Relaxed structures: GaAs/In0.25Al0.75P on In0.25Al0.75P(001)

Each layer is strained to the substrate's lattice, and an alloy is one quasirandom cell.

A superlattice of the two layers (Al17As24Ga24In7P24), relaxed in r2SCAN:
96
Lattice="7.8758 0 0 0 7.8758 0 0 0 33.8359" pbc="T T T"
Ga 3.973 0.004 0.746
Ga 7.84 0.004 0.733
Ga 7.839 3.935 0.743
Ga 3.973 3.935 0.784
As 1.965 0.004 2.132
As 1.959 3.935 2.148
As 5.91 0.002 2.209
As 5.917 3.936 2.227
Ga 1.965 1.966 3.579
Ga 5.911 1.966 3.634
Ga 1.965 5.911 3.574
Ga 5.911 5.911 3.63
As 0.014 1.967 5.035
As 3.924 1.968 5.029
As 0.014 5.909 5.032
As 3.924 5.908 5.027
Ga 0.008 0 6.458
Ga 3.93 0 6.457
Ga 0.008 3.939 6.458
Ga 3.931 3.939 6.458
As 1.967 0 7.887
As 5.909 0 7.876
As 1.968 3.938 7.892
As 5.908 3.938 7.881
Ga 1.966 1.965 9.313
Ga 5.911 1.965 9.311
Ga 1.966 5.91 9.313
Ga 5.911 5.91 9.31
As 0.004 1.966 10.747
As 3.936 1.959 10.729
As 0.003 5.91 10.746
As 3.936 5.916 10.728
Ga 3.931 3.938 12.131
Ga 0.008 3.939 12.171
Ga 0.008 7.875 12.182
Ga 3.933 7.875 12.171
As 1.992 3.939 13.587
As 5.885 3.939 13.554
As 1.976 7.874 13.623
As 5.904 7.875 13.592
Ga 1.996 1.985 15.037
Ga 5.885 1.986 14.991
Ga 1.996 5.891 15.043
Ga 5.885 5.89 14.995
As 7.855 2.069 16.387
As 7.854 5.807 16.395
As 3.966 1.969 16.486
As 3.968 5.907 16.493
Al 3.982 0.004 17.933
In 7.826 0.004 17.914
Al 3.974 3.934 17.928
Al 7.834 3.934 17.926
P 1.964 3.935 19.167
P 2.062 0.002 19.253
P 5.809 0.01 19.438
P 5.904 3.928 19.351
Al 5.892 5.893 20.725
In 1.981 1.989 20.761
Al 5.891 1.983 20.767
In 1.981 5.887 20.754
P 4.034 1.978 22.226
P 7.777 1.969 22.202
P 4.054 5.895 22.187
P 7.76 5.906 22.164
Al 3.98 3.954 23.517
Al 7.825 3.954 23.513
Al 3.983 7.857 23.52
Al 7.828 7.858 23.516
P 1.975 4.035 24.764
P 1.969 7.778 24.786
P 5.893 3.938 24.897
P 5.906 7.875 24.919
In 1.991 1.981 26.236
Al 5.891 1.982 26.237
Al 1.987 5.892 26.223
Al 5.894 5.893 26.235
P 7.867 5.81 27.526
P 7.766 2.065 27.621
P 3.953 5.907 27.611
P 4.055 1.966 27.705
Al 3.986 3.958 28.996
Al 7.824 3.961 28.995
Al 3.992 7.855 29.003
In 7.816 7.851 29.008
P 1.966 3.943 30.218
P 2.069 7.873 30.317
P 5.903 3.96 30.435
P 5.8 7.859 30.535
In 1.986 1.997 31.809
Al 5.887 1.992 31.816
In 1.987 5.881 31.819
Al 5.887 5.888 31.848
P 7.778 1.974 33.235
P 4.036 1.991 33.276
P 4.03 5.886 33.292
P 7.784 5.903 33.25
